Relaxed structures from a DFT study of interstitial O in amorphous In-Ga-Zn oxide (In:Ga:Zn = 5:1:6)

They can include metastable forms and reference structures, such as a clean host or a free molecule. Learned potentials proposed many of the starting structures, and made any amorphous part.

A periodic cell (Ga6In30O91Zn36), relaxed in r2SCAN:
163
Lattice="12.7547 0 0 0 12.7547 0 0 0 12.7547" pbc="T T T"
In 7.59 11.364 0.037
In 1.291 11.581 0.034
Zn 12.479 8.419 0.078
O 7.349 0.636 0.214
In 8.732 2.267 0.194
O 2.011 1.034 0.292
Zn 4.699 10.09 0.378
O 0.835 4.285 0.461
Zn 10.275 6.073 0.471
Zn 9.859 9.52 0.681
O 6.853 3.107 0.829
In 11.697 3.389 0.751
O 3.182 11.338 1.09
Zn 3.185 4.984 1.32
O 6.95 7.179 1.418
In 6.57 5.028 1.587
O 9.952 7.727 1.641
O 3.602 8.543 1.609
O 9.147 11.144 1.569
O 12.722 12.081 1.644
O 0.365 7.689 1.737
O 6.261 9.957 1.655
O 4.68 1.135 1.753
Zn 0.542 5.688 1.83
In 10.576 0.246 1.939
In 6.738 1.12 2.13
In 1.16 1.304 2.193
O 11.981 1.973 2.169
O 11.461 5.124 2.159
O 8.924 1.702 2.335
O 4.758 4.898 2.564
In 5.403 8.281 2.594
O 2.317 2.913 2.748
O 8.263 5.004 2.784
O 2.181 5.798 2.825
Zn 7.742 10.482 2.894
Ga 2.953 11.177 2.882
In 8.449 7.074 3.078
In 11.542 7.829 3.127
In 2.06 7.93 3.095
In 4.335 2.687 3.288
O 1.668 9.982 3.46
O 7.183 12.266 3.511
O 6.397 2.6 3.623
O 11.194 9.765 3.647
In 12.663 11.254 3.591
O 1.857 12.623 3.615
In 8.382 3.165 3.816
O 10.795 12.553 3.927
Ga 11.225 4.859 4.015
O 6.351 6.949 4.015
O 4.355 10.837 3.975
Zn 1.751 4.189 4.081
O 8.179 8.965 4.176
O 10.277 6.543 4.279
O 3.807 7.865 4.326
Zn 8.77 0.073 4.525
In 4.553 5.85 4.592
O 0.402 7.636 4.562
Zn 5.515 12.302 4.557
O 10.187 3.577 4.698
O 4.243 1.139 4.809
O 0.12 4.751 4.832
O 3.575 4.074 4.952
Zn 9.757 9.886 5.009
Ga 2.588 0.439 5.238
O 8.367 1.721 5.528
Zn 12.752 9.216 5.648
In 3.54 9.684 5.583
In 6.721 7.938 5.825
O 12.725 11.225 5.756
Zn 11.105 12.276 5.87
O 1.765 1.853 6.034
Zn 0.455 6.291 6.009
O 9.258 11.528 5.95
Zn 10.093 7.078 6.184
O 5.529 9.52 6.25
Zn 10.065 2.398 6.275
O 10.877 8.878 6.309
Zn 3.454 2.809 6.439
O 2.984 11.762 6.393
O 6.206 12.488 6.357
O 5.111 6.463 6.625
O 1.757 9.24 6.613
O 8.231 6.869 6.803
O 11.272 1.088 6.934
In 6.666 1.757 6.854
O 6.53 3.819 6.858
O 11.538 6.179 7.059
Zn 7.82 11.743 7.247
Zn 0.34 1.803 7.317
Zn 8.139 4.842 7.251
Zn 1.273 11.232 7.346
Zn 4.518 12.436 7.393
O 1.739 6.539 7.527
O 9.676 3.785 7.568
Zn 3.584 7.236 7.65
O 4.601 1.594 7.791
O 3.391 3.904 8.037
Ga 11.199 4.678 7.972
O 0.018 3.629 8.181
In 5.408 4.939 8.242
Zn 10.912 9.029 8.179
Zn 5.777 9.818 8.178
O 0.592 0.09 8.341
Zn 1.149 8.334 8.286
O 7.648 10.156 8.278
Zn 1.723 4.787 8.431
O 7.442 0.67 8.547
O 4.084 8.89 8.611
Zn 11.357 12.606 8.565
Zn 8.007 7.249 8.861
O 4.868 11.441 9.021
O 7.535 5.362 9.102
O 1.409 10.241 9.146
O 10.798 10.801 9.147
Ga 3.923 2.433 9.311
O 4.205 6.331 9.343
O 9.632 8.153 9.373
O 12.335 8.24 9.398
O 10.632 1.152 9.813
O 10.896 5.004 9.828
Zn 8.751 1.099 9.89
Zn 1.564 0.2 9.981
O 4.997 3.805 10.037
In 8.79 10.013 10.044
In 3.312 10.326 10.041
O 2.323 1.99 10.069
Zn 12.408 3.687 10.133
O 6.896 8.223 10.134
Zn 5.03 7.9 10.16
In 6.198 12.519 10.194
O 1.534 4.676 10.441
Zn 10.936 7.072 10.407
In 12.437 10.145 10.457
In 8.894 4.638 10.634
O 8.166 11.946 10.731
O 4.971 1.323 10.939
O 8.025 2.727 10.918
In 3.688 5.323 11.066
O 2.762 11.982 11.184
O 12.733 12.229 11.196
Ga 11.532 0.858 11.361
O 4.129 9.032 11.508
O 12.49 2.462 11.589
In 5.916 3.035 11.745
O 9.077 6.455 11.672
Zn 0.779 5.811 11.828
O 5.468 6.353 11.939
In 1.895 2.842 11.955
O 11.884 6.659 12.091
In 7.38 7.589 12.111
O 1.221 9.544 12.118
O 8.317 9.487 12.121
O 11.188 9.596 12.062
O 5.549 11.532 12.063
O 6.43 5.222 12.156
O 3.743 3.778 12.548
O 2.533 6.392 12.493
Zn 2.687 8.292 12.625
In 4.082 0.284 12.681
O 10.365 0.923 12.74
O 9.926 4.038 12.662

A periodic cell (Ga6In30O91Zn36), relaxed in HSE06:
163
Lattice="12.7547 0 0 0 12.7547 0 0 0 12.7547" pbc="T T T"
In 7.619 11.386 0.017
In 1.305 11.58 0.036
Zn 12.486 8.421 0.08
O 7.386 0.645 0.224
In 8.745 2.276 0.196
O 2.022 1.038 0.295
Zn 4.714 10.114 0.382
O 0.833 4.29 0.451
Zn 10.292 6.077 0.464
In 11.714 3.392 0.75
Zn 9.849 9.517 0.666
O 6.871 3.117 0.804
O 3.188 11.342 1.099
Zn 3.201 5.036 1.299
O 6.959 7.162 1.407
In 6.571 5.012 1.592
O 9.953 7.727 1.646
O 3.581 8.508 1.636
O 9.125 11.134 1.557
O 12.738 12.081 1.642
O 4.697 1.156 1.731
O 6.23 9.918 1.675
Zn 0.535 5.693 1.825
O 0.348 7.687 1.751
In 10.582 0.274 1.937
In 6.743 1.132 2.114
O 12.002 1.966 2.141
In 1.17 1.287 2.188
O 11.461 5.11 2.155
O 8.928 1.715 2.332
O 4.757 4.918 2.552
In 5.391 8.233 2.561
O 2.317 2.879 2.769
O 8.235 5.016 2.81
O 2.173 5.799 2.816
Zn 7.712 10.477 2.875
Ga 2.938 11.165 2.886
In 8.447 7.078 3.065
In 11.534 7.833 3.133
In 2.042 7.923 3.112
In 4.333 2.687 3.277
O 1.643 9.977 3.431
O 7.165 12.274 3.491
O 6.397 2.625 3.574
In 12.655 11.251 3.575
O 1.857 12.619 3.614
O 11.204 9.758 3.663
In 8.378 3.166 3.806
O 10.784 12.544 3.899
Ga 11.224 4.858 4.009
O 6.32 6.957 4.003
O 4.322 10.849 4.002
Zn 1.755 4.186 4.067
O 8.174 8.949 4.165
O 10.278 6.541 4.268
O 3.768 7.852 4.354
Zn 8.743 0.075 4.52
In 4.534 5.856 4.586
O 0.39 7.641 4.564
Zn 5.508 12.312 4.557
O 10.184 3.568 4.668
O 4.243 1.149 4.798
O 0.12 4.758 4.817
O 3.585 4.078 4.938
Zn 9.747 9.875 5.011
Ga 2.596 0.438 5.228
O 8.348 1.731 5.521
Zn 12.738 9.232 5.634
In 3.537 9.681 5.587
O 12.719 11.238 5.734
In 6.703 7.908 5.814
Zn 11.099 12.288 5.839
O 9.248 11.531 5.933
O 1.778 1.843 6.036
Zn 0.445 6.293 6.009
Zn 10.091 7.076 6.176
Zn 10.06 2.4 6.257
O 10.867 8.878 6.32
O 5.511 9.472 6.269
Zn 3.459 2.812 6.429
O 2.989 11.773 6.395
O 6.207 12.493 6.362
O 5.117 6.434 6.62
O 1.751 9.265 6.609
O 8.219 6.873 6.799
O 11.265 1.083 6.927
In 6.678 1.746 6.883
O 6.536 3.796 6.896
O 11.531 6.175 7.059
Zn 7.819 11.729 7.246
Zn 0.338 1.795 7.301
Zn 8.14 4.838 7.266
Zn 1.275 11.242 7.337
Zn 4.518 12.442 7.401
O 9.691 3.793 7.544
O 1.745 6.552 7.531
Zn 3.605 7.216 7.66
O 4.608 1.597 7.8
O 3.398 3.901 8.035
Ga 11.206 4.675 7.973
O 0.02 3.63 8.177
Zn 10.906 9.042 8.191
Zn 5.761 9.815 8.186
O 0.595 0.093 8.347
In 5.415 4.925 8.25
Zn 1.166 8.352 8.29
O 7.634 10.164 8.305
Zn 1.73 4.794 8.429
O 7.439 0.668 8.562
O 4.069 8.878 8.641
Zn 11.367 12.618 8.577
Zn 8.008 7.246 8.869
O 4.864 11.441 9.034
O 7.555 5.354 9.114
O 1.414 10.254 9.162
O 10.798 10.807 9.163
Ga 3.919 2.442 9.305
O 4.227 6.312 9.351
O 9.627 8.161 9.387
O 12.34 8.262 9.394
O 10.633 1.141 9.834
O 10.9 4.997 9.825
Zn 8.749 1.1 9.906
Zn 1.564 0.206 9.995
O 5 3.796 10.038
In 8.788 10.015 10.045
In 3.308 10.33 10.05
O 2.344 1.987 10.092
Zn 12.423 3.678 10.126
O 6.885 8.194 10.148
Zn 5.016 7.899 10.181
In 6.19 12.516 10.199
O 1.54 4.673 10.434
Zn 10.956 7.079 10.394
In 12.437 10.151 10.464
In 8.914 4.638 10.636
O 8.154 11.943 10.725
O 8.043 2.742 10.924
O 4.998 1.323 10.962
In 3.692 5.315 11.064
O 2.773 11.981 11.195
O 12.74 12.229 11.209
Ga 11.541 0.858 11.375
O 4.129 9.058 11.521
O 12.502 2.457 11.591
In 5.934 3.04 11.733
O 9.064 6.433 11.687
Zn 0.791 5.809 11.819
In 1.903 2.843 11.966
O 5.46 6.336 11.959
O 11.896 6.664 12.08
In 7.386 7.58 12.107
O 8.302 9.489 12.108
O 1.221 9.553 12.129
O 11.196 9.6 12.065
O 5.574 11.556 12.085
O 6.394 5.23 12.173
O 3.731 3.79 12.538
O 2.54 6.404 12.47
Zn 2.697 8.305 12.637
In 4.087 0.29 12.682
O 10.366 0.918 12.744
O 9.95 4.022 12.662

A periodic cell (Ga6In30O91Zn36, charge -1, net moment 1 μB), relaxed in r2SCAN:
163
Lattice="12.7547 0 0 0 12.7547 0 0 0 12.7547" pbc="T T T"
In 7.58 11.309 0.037
In 1.29 11.614 0.023
Zn 12.465 8.429 0.066
O 7.393 0.579 0.239
In 8.721 2.252 0.227
O 2.022 1.088 0.275
O 0.851 4.282 0.449
Zn 4.682 10.126 0.392
Zn 10.281 6.082 0.481
Zn 9.802 9.447 0.65
In 11.705 3.413 0.755
O 6.78 3.003 0.894
O 3.162 11.37 1.092
O 6.982 7.156 1.427
Zn 3.153 4.689 1.477
In 6.591 5.016 1.457
O 3.583 8.569 1.603
O 9.147 11.089 1.563
O 12.728 12.095 1.64
Zn 0.59 5.755 1.72
O 0.372 7.735 1.738
O 9.95 7.703 1.669
O 6.239 9.954 1.667
O 4.66 1.076 1.821
In 10.594 0.238 1.932
In 6.735 1.064 2.136
In 1.195 1.348 2.178
O 12.009 1.986 2.164
O 11.518 5.155 2.162
O 8.934 1.668 2.349
In 5.404 8.217 2.519
O 4.836 4.841 2.591
O 2.385 2.979 2.703
O 8.223 4.966 2.774
O 2.193 5.793 2.804
Zn 7.744 10.446 2.893
Ga 2.954 11.206 2.884
In 8.44 7.028 3.094
In 11.546 7.804 3.132
In 2.07 7.932 3.089
In 4.394 2.666 3.345
O 1.687 9.997 3.487
O 7.194 12.225 3.526
In 12.671 11.258 3.583
O 1.853 12.661 3.611
O 6.426 2.467 3.719
O 11.23 9.743 3.674
In 8.382 3.146 3.807
O 10.808 12.538 3.916
Ga 11.261 4.845 4.003
O 6.353 6.963 4.018
O 4.336 10.877 3.997
Zn 1.772 4.223 4.097
O 8.195 8.948 4.189
O 10.282 6.511 4.287
O 3.808 7.854 4.317
Zn 8.773 0.07 4.524
O 10.23 3.524 4.617
In 4.587 5.847 4.599
O 0.415 7.615 4.558
Zn 5.521 12.311 4.567
O 4.223 1.144 4.863
O 0.135 4.731 4.864
O 3.585 4.076 4.961
Zn 9.767 9.88 5.009
Ga 2.565 0.433 5.26
O 8.399 1.713 5.542
Zn 12.751 9.211 5.63
In 3.523 9.679 5.569
O 12.735 11.231 5.749
In 6.723 7.976 5.811
O 9.268 11.525 5.946
Zn 11.111 12.273 5.865
O 1.754 1.866 6.034
Zn 0.46 6.287 6.029
Zn 10.109 2.406 6.234
Zn 10.096 7.072 6.186
O 10.886 8.872 6.305
O 5.503 9.529 6.26
Zn 3.463 2.795 6.447
O 2.974 11.765 6.413
O 6.217 12.501 6.358
O 5.11 6.478 6.63
O 1.746 9.231 6.614
In 6.684 1.765 6.848
O 8.223 6.867 6.765
O 11.28 1.085 6.925
O 6.506 3.823 6.852
O 11.545 6.198 7.078
Zn 8.123 4.836 7.234
Zn 7.828 11.751 7.248
Zn 0.333 1.827 7.327
Zn 1.258 11.228 7.348
Zn 4.528 12.443 7.39
O 9.685 3.815 7.475
O 1.74 6.535 7.546
Zn 3.587 7.242 7.68
O 4.623 1.598 7.809
O 3.398 3.903 8.032
Ga 11.175 4.699 7.991
O 12.748 3.638 8.183
Zn 10.915 9.037 8.177
Zn 5.771 9.793 8.2
O 7.642 10.145 8.232
O 0.591 0.103 8.333
In 5.401 4.96 8.258
Zn 1.131 8.326 8.296
Zn 1.732 4.78 8.459
O 7.449 0.665 8.55
O 4.069 8.897 8.638
Zn 11.359 12.596 8.554
Zn 7.984 7.242 8.8
O 4.879 11.452 9.019
O 7.525 5.356 9.077
O 1.382 10.25 9.139
O 10.799 10.802 9.13
Ga 3.942 2.456 9.319
O 9.613 8.146 9.316
O 4.198 6.333 9.36
O 12.321 8.233 9.416
O 10.637 1.14 9.803
O 10.827 4.986 9.838
Zn 8.76 1.066 9.897
Zn 1.552 0.216 9.972
O 2.341 1.985 10.048
In 8.709 9.938 10.04
In 3.288 10.376 10.009
Zn 12.342 3.698 10.136
O 4.988 3.836 10.061
O 6.883 8.232 10.058
Zn 4.99 7.93 10.242
In 6.194 12.531 10.209
O 1.491 4.62 10.43
Zn 10.878 7.077 10.433
In 12.407 10.149 10.461
In 8.774 4.684 10.736
O 8.149 11.892 10.723
O 8.066 2.67 10.934
O 5 1.355 10.96
In 3.776 5.419 11.178
O 2.757 12.022 11.18
O 12.722 12.24 11.192
Ga 11.525 0.869 11.359
O 4.076 9.155 11.512
O 12.472 2.471 11.592
O 9.175 6.549 11.636
In 5.995 3.077 11.717
Zn 0.749 5.819 11.734
In 1.893 2.887 11.893
O 5.267 6.751 12.002
In 7.323 7.457 12.05
O 11.134 9.56 12.035
O 6.848 5.103 12.051
O 11.883 6.658 12.111
O 8.24 9.41 12.122
O 1.174 9.591 12.119
O 5.539 11.567 12.081
O 2.421 6.489 12.371
O 3.75 3.808 12.569
Zn 2.665 8.341 12.604
In 4.085 0.324 12.688
O 10.368 0.925 12.745
O 9.896 4.053 12.727

A periodic cell (Ga6In30O91Zn36, charge -1, net moment 1 μB), relaxed in HSE06:
163
Lattice="12.7547 0 0 0 12.7547 0 0 0 12.7547" pbc="T T T"
O 10.372 0.918 0.001
In 7.613 11.334 0.02
In 1.304 11.616 0.024
Zn 12.483 8.429 0.065
O 7.435 0.593 0.244
In 8.741 2.264 0.231
O 2.036 1.101 0.271
O 0.859 4.297 0.439
Zn 4.701 10.157 0.394
Zn 10.3 6.087 0.476
Zn 9.799 9.448 0.642
In 11.728 3.426 0.752
O 6.802 3.012 0.869
O 3.167 11.377 1.102
O 6.998 7.14 1.424
Zn 3.149 4.645 1.499
In 6.589 5.007 1.455
O 3.563 8.528 1.627
O 9.114 11.068 1.556
O 12.749 12.105 1.641
Zn 0.584 5.76 1.72
O 9.952 7.699 1.676
O 6.205 9.916 1.685
O 4.679 1.101 1.798
O 0.36 7.731 1.751
In 10.624 0.296 1.942
In 6.743 1.074 2.115
O 12.047 1.997 2.144
In 1.22 1.338 2.168
O 11.522 5.143 2.164
O 8.947 1.686 2.346
In 5.394 8.173 2.477
O 4.839 4.836 2.587
O 2.399 2.963 2.709
O 8.189 4.976 2.801
O 2.188 5.786 2.798
Zn 7.712 10.437 2.874
Ga 2.938 11.195 2.888
In 8.438 7.029 3.085
In 11.539 7.806 3.137
In 2.053 7.924 3.103
In 4.406 2.662 3.349
O 1.66 9.994 3.457
O 7.173 12.231 3.505
In 12.661 11.254 3.567
O 1.859 12.665 3.606
O 6.436 2.474 3.681
O 11.236 9.736 3.686
In 8.382 3.147 3.797
O 10.801 12.529 3.89
Ga 11.262 4.844 4.003
O 6.308 6.974 4
O 4.301 10.883 4.022
Zn 1.775 4.217 4.094
O 8.184 8.926 4.184
O 10.282 6.509 4.277
O 3.751 7.835 4.358
Zn 8.743 0.07 4.516
O 10.228 3.517 4.593
In 4.562 5.853 4.595
O 0.401 7.618 4.56
Zn 5.514 12.312 4.565
O 4.226 1.147 4.852
O 0.136 4.736 4.856
O 3.594 4.077 4.954
Zn 9.755 9.867 5.008
Ga 2.573 0.433 5.251
O 8.383 1.718 5.537
Zn 12.735 9.225 5.618
In 3.509 9.67 5.572
O 12.729 11.243 5.725
In 6.702 7.949 5.794
Zn 11.103 12.282 5.837
O 9.256 11.526 5.926
O 1.765 1.861 6.029
Zn 0.45 6.291 6.034
Zn 10.1 2.406 6.221
Zn 10.093 7.073 6.18
O 10.873 8.873 6.317
O 5.479 9.483 6.263
Zn 3.462 2.803 6.449
O 2.975 11.775 6.414
O 6.214 12.503 6.362
O 5.115 6.447 6.627
O 1.734 9.253 6.614
O 8.207 6.871 6.757
O 11.272 1.079 6.917
In 6.695 1.751 6.874
O 6.51 3.797 6.888
O 11.536 6.195 7.079
Zn 8.119 4.832 7.242
Zn 7.827 11.737 7.245
Zn 0.328 1.82 7.307
Zn 1.257 11.236 7.341
O 9.692 3.826 7.448
Zn 4.523 12.454 7.396
O 1.744 6.544 7.56
Zn 3.606 7.214 7.699
O 4.626 1.604 7.816
O 3.402 3.905 8.041
Ga 11.174 4.696 7.988
O 12.736 3.632 8.169
Zn 10.906 9.06 8.19
Zn 5.739 9.803 8.186
O 7.613 10.148 8.248
O 0.598 0.11 8.335
In 5.41 4.943 8.266
Zn 1.142 8.342 8.307
Zn 1.727 4.78 8.466
O 7.444 0.662 8.564
Zn 11.373 12.61 8.568
O 4.052 8.886 8.662
Zn 7.988 7.235 8.8
O 4.864 11.454 9.03
O 7.538 5.35 9.083
O 10.81 10.814 9.14
O 1.386 10.264 9.157
Ga 3.943 2.464 9.317
O 9.603 8.159 9.325
O 4.244 6.319 9.379
O 12.32 8.255 9.417
O 10.637 1.131 9.828
O 10.816 4.977 9.831
Zn 8.759 1.061 9.91
Zn 1.556 0.215 9.981
In 8.668 9.92 10.042
In 3.282 10.372 10.025
O 2.367 1.974 10.068
Zn 12.334 3.683 10.127
O 4.997 3.825 10.066
O 6.892 8.21 10.078
Zn 4.999 7.942 10.249
In 6.183 12.522 10.211
O 1.447 4.588 10.418
Zn 10.885 7.088 10.429
In 12.402 10.157 10.468
In 8.784 4.69 10.736
O 8.131 11.88 10.712
O 8.088 2.688 10.939
O 5.029 1.354 10.977
In 3.817 5.423 11.194
O 2.769 12.02 11.192
O 12.731 12.241 11.205
Ga 11.533 0.866 11.376
O 4.098 9.178 11.523
O 12.473 2.468 11.6
O 9.174 6.535 11.641
In 6.03 3.074 11.698
Zn 0.76 5.825 11.71
In 1.889 2.898 11.884
O 11.151 9.564 12.048
O 6.823 5.118 12.052
O 5.282 6.744 12.053
O 11.893 6.662 12.103
In 7.341 7.452 12.056
O 8.228 9.414 12.116
O 1.179 9.606 12.127
O 5.567 11.598 12.105
O 2.427 6.532 12.267
O 3.727 3.822 12.559
Zn 2.683 8.361 12.608
In 4.088 0.337 12.686
O 9.919 4.043 12.734

A periodic cell (Ga6In30O91Zn36, charge -1, net moment 1 μB), relaxed in HSE06:
163
Lattice="12.7547 0 0 0 12.7547 0 0 0 12.7547" pbc="T T T"
O 10.407 0.94 0.041
In 1.262 11.693 0.004
O 10.02 4.085 0.144
Zn 12.408 8.422 0.123
O 7.472 0.626 0.221
O 2.064 1.152 0.229
In 8.818 2.316 0.241
Zn 10.255 6.069 0.377
O 1.044 4.359 0.564
Zn 9.689 9.35 0.561
O 6.919 3.076 0.844
In 11.867 3.535 0.819
O 3.075 11.399 1.029
O 7.291 7.019 1.401
O 6.207 9.975 1.479
O 9.052 10.912 1.515
Zn 3.088 4.506 1.56
In 6.62 4.979 1.553
O 10.049 7.651 1.63
O 12.708 12.103 1.63
O 4.729 1.146 1.716
Zn 0.744 5.828 1.845
O 0.429 7.784 1.836
O 3.449 8.697 1.943
In 10.761 0.449 2.003
In 5.519 8.105 1.998
In 6.782 1.091 2.08
In 1.299 1.297 2.157
O 12.151 2.072 2.178
O 11.711 5.178 2.314
O 8.988 1.713 2.378
O 4.813 4.756 2.56
Ga 3.264 10.511 2.564
O 2.421 2.957 2.751
Zn 7.629 10.395 2.8
O 2.323 5.819 3.033
O 8.055 4.986 3.079
In 8.553 6.995 3.076
In 11.558 7.774 3.141
In 4.433 2.611 3.372
In 1.976 7.897 3.414
O 7.179 12.207 3.44
In 0.006 11.299 3.604
O 6.456 2.417 3.683
O 1.794 10.018 3.652
O 1.5 0.051 3.77
O 5.908 7.137 3.824
O 11.34 9.709 3.794
In 8.403 3.112 3.885
O 4.421 10.81 3.915
O 10.763 12.479 3.882
Ga 11.335 4.815 4.099
O 8.147 8.849 4.115
Zn 1.773 4.092 4.221
O 10.314 6.494 4.295
Zn 8.723 0.057 4.466
In 4.393 5.851 4.487
Zn 5.516 12.322 4.478
O 10.259 3.519 4.683
O 0.308 7.597 4.737
O 4.173 1.032 4.756
O 3.623 4.017 4.987
O 0.183 4.697 5
O 3.335 7.737 5.045
Zn 9.677 9.859 4.953
Ga 2.496 0.469 5.214
In 3.515 9.855 5.528
O 8.392 1.685 5.557
In 6.595 7.924 5.633
Zn 12.475 9.251 5.615
O 12.633 11.22 5.82
Zn 11.014 12.284 5.826
O 9.18 11.493 5.885
O 1.78 1.897 6.1
Zn 0.446 6.214 6.203
Zn 10.03 7.058 6.181
O 5.509 9.534 6.206
Zn 10.053 2.418 6.33
O 6.199 12.532 6.308
O 10.691 8.885 6.36
O 2.889 11.76 6.401
Zn 3.401 2.882 6.553
O 5.168 6.413 6.626
O 1.592 9.224 6.608
O 8.126 6.917 6.663
O 6.481 3.818 6.825
O 11.22 1.047 6.932
In 6.67 1.789 6.872
Zn 8.038 4.907 7.119
O 11.467 6.209 7.114
Zn 3.525 7.38 7.092
Zn 7.767 11.723 7.206
Zn 0.276 1.892 7.298
Zn 1.099 11.415 7.332
Zn 4.501 12.484 7.298
O 9.565 3.857 7.521
O 4.566 1.605 7.739
O 1.782 6.62 7.651
Ga 11.116 4.677 7.984
O 3.491 3.996 8.11
Zn 5.726 9.785 8.128
O 12.538 3.538 8.175
Zn 10.855 9.032 8.218
In 5.43 5.007 8.317
O 0.561 0.209 8.389
Zn 1.102 8.289 8.409
O 3.889 8.904 8.356
O 7.575 10.214 8.355
O 7.43 0.693 8.554
Zn 11.329 12.685 8.608
Zn 7.885 7.369 8.72
O 4.851 11.463 8.93
Zn 2.308 5.241 8.961
O 7.524 5.449 9
O 1.273 10.263 8.98
O 10.778 10.842 9.153
Ga 4.049 2.491 9.3
O 9.521 8.177 9.357
O 12.258 8.284 9.458
O 4.079 6.125 9.742
O 5.417 3.571 9.838
O 10.814 5.043 9.825
In 3.175 10.507 9.788
Zn 8.736 1.115 9.933
O 10.621 1.204 9.87
Zn 4.658 7.952 9.902
Zn 1.548 0.379 10.006
O 2.441 2.082 10.047
O 6.562 8.041 9.978
In 8.816 10.072 10.036
Zn 12.393 3.73 10.091
In 6.195 12.538 10.136
Zn 10.864 7.094 10.445
O 1.33 4.676 10.499
In 8.828 4.655 10.455
In 12.355 10.19 10.501
O 8.185 11.981 10.715
O 8.152 2.77 10.976
O 5.038 1.298 11.056
O 2.711 12.042 11.106
O 3.742 9.157 11.194
O 12.69 12.286 11.185
Ga 11.552 0.97 11.404
O 12.523 2.554 11.643
O 9.046 6.399 11.58
In 5.974 3.094 11.74
In 4.278 5.867 11.819
In 1.984 3.001 11.853
Zn 0.905 5.922 11.86
In 7.244 7.389 11.922
O 5.616 11.512 11.94
O 8.13 9.392 11.962
O 11.039 9.451 11.958
O 6.287 5.275 12.138
O 11.92 6.649 12.126
O 1.043 9.658 12.173
Zn 5.179 9.73 12.411
O 3.805 3.901 12.52
O 2.512 6.662 12.59
In 4.108 0.216 12.687
O 5.246 7.716 12.665
Zn 2.63 8.569 12.733
In 7.652 11.368 12.751

A periodic cell (Ga6In30O91Zn36, charge -1, net moment 1 μB), relaxed in HSE06:
163
Lattice="12.7547 0 0 0 12.7547 0 0 0 12.7547" pbc="T T T"
O 10.416 0.914 0.025
O 10.018 4.078 0.041
In 1.322 11.668 0.035
Zn 12.43 8.429 0.132
Zn 4.806 10.21 0.089
O 7.494 0.664 0.199
In 8.844 2.315 0.22
O 2.053 1.11 0.273
Zn 10.265 6.081 0.367
O 0.973 4.342 0.536
Zn 9.718 9.385 0.575
O 6.948 3.106 0.809
In 11.824 3.503 0.803
O 3.241 11.31 1.008
O 7.233 7.072 1.36
In 6.584 4.989 1.545
O 6.143 9.93 1.503
O 9.007 10.94 1.503
Zn 3.065 4.55 1.558
O 10.016 7.663 1.616
O 12.739 12.095 1.634
O 4.745 1.2 1.681
Zn 0.652 5.784 1.845
O 0.411 7.745 1.818
O 3.458 8.646 1.935
In 10.748 0.419 1.987
In 5.479 8.055 2.019
In 6.791 1.107 2.068
In 1.276 1.307 2.196
O 12.123 2.054 2.174
O 11.615 5.143 2.28
O 8.991 1.734 2.352
O 4.796 4.812 2.579
Ga 3.235 10.477 2.612
O 2.409 2.96 2.755
Zn 7.605 10.412 2.797
O 8.085 5.005 2.99
O 2.244 5.776 2.976
In 8.515 7.027 3.063
In 11.533 7.81 3.134
In 4.424 2.642 3.362
In 1.954 7.83 3.424
O 7.136 12.222 3.434
O 6.459 2.483 3.627
O 1.745 9.961 3.595
In 0 11.286 3.607
O 11.292 9.748 3.706
O 1.57 12.753 3.74
O 5.992 7.116 3.843
In 8.41 3.139 3.851
O 10.713 12.505 3.875
O 4.375 10.763 3.975
Ga 11.303 4.847 4.096
O 8.137 8.89 4.115
Zn 1.77 4.109 4.225
O 10.275 6.519 4.275
Zn 8.707 0.056 4.458
Zn 5.477 12.292 4.498
In 4.45 5.853 4.558
O 4.197 1.06 4.741
O 10.221 3.564 4.714
O 0.259 7.577 4.684
Zn 9.728 9.875 4.939
O 3.629 4.025 4.993
O 0.16 4.71 4.974
O 3.354 7.669 5.007
Ga 2.517 0.477 5.207
O 8.366 1.698 5.529
In 3.404 9.825 5.586
In 6.61 7.969 5.651
Zn 12.619 9.242 5.667
O 12.626 11.247 5.767
Zn 11.012 12.283 5.816
O 9.17 11.493 5.876
O 1.78 1.918 6.058
Zn 0.439 6.244 6.179
Zn 10.038 7.087 6.166
Zn 10.028 2.408 6.327
O 10.761 8.894 6.33
O 5.419 9.483 6.269
O 6.181 12.523 6.319
O 2.929 11.825 6.401
Zn 3.401 2.875 6.559
O 5.176 6.43 6.645
O 8.132 6.922 6.673
O 1.619 9.363 6.652
In 6.662 1.782 6.849
O 11.207 1.046 6.926
O 6.469 3.817 6.871
Zn 8.042 4.9 7.145
O 11.449 6.182 7.08
Zn 3.538 7.411 7.148
Zn 7.761 11.711 7.19
Zn 0.287 1.843 7.275
Zn 1.171 11.291 7.327
Zn 4.493 12.493 7.348
O 9.556 3.828 7.559
O 1.772 6.646 7.612
O 4.6 1.626 7.8
Ga 11.13 4.65 7.951
O 12.555 3.512 8.144
O 3.473 3.979 8.116
Zn 10.909 9.025 8.194
Zn 5.71 9.773 8.17
O 0.584 0.148 8.342
In 5.401 5.023 8.312
Zn 1.186 8.421 8.349
O 7.569 10.206 8.342
O 7.449 0.705 8.531
O 3.904 8.887 8.527
Zn 11.366 12.649 8.582
Zn 7.922 7.339 8.721
Zn 2.244 5.249 8.881
O 7.516 5.423 9.025
O 4.851 11.454 8.972
O 1.331 10.32 9.197
O 10.794 10.823 9.156
O 9.562 8.162 9.339
Ga 4.026 2.497 9.358
O 12.313 8.286 9.417
O 4.038 6.214 9.632
O 10.859 5.04 9.799
Zn 8.777 1.106 9.883
O 10.655 1.168 9.858
In 3.243 10.448 9.938
Zn 1.557 0.287 9.976
O 5.173 3.796 10.035
O 6.631 8.046 9.989
In 8.844 10.064 9.999
O 2.417 2.02 10.076
Zn 12.422 3.687 10.054
Zn 4.739 7.959 10.059
In 6.218 12.546 10.099
Zn 10.94 7.078 10.375
O 1.36 4.645 10.473
In 8.891 4.658 10.452
In 12.395 10.177 10.512
O 8.2 11.983 10.676
O 5.062 1.366 10.933
O 8.151 2.77 10.927
O 2.78 12.058 11.171
O 12.744 12.273 11.208
Ga 11.576 0.926 11.397
O 3.94 9.177 11.45
O 12.51 2.53 11.626
In 4.186 5.581 11.601
O 9.043 6.396 11.583
In 6.078 3.062 11.704
Zn 0.869 5.885 11.834
In 1.923 2.954 11.868
In 7.291 7.454 11.912
O 8.191 9.42 11.953
O 11.102 9.521 12.012
O 5.643 11.675 11.977
O 11.914 6.67 12.095
O 6.231 5.322 12.175
O 1.127 9.628 12.227
O 2.537 6.551 12.492
In 4.104 0.376 12.637
O 3.743 3.788 12.587
O 5.173 7.441 12.584
In 7.674 11.397 12.693
Zn 2.614 8.426 12.752
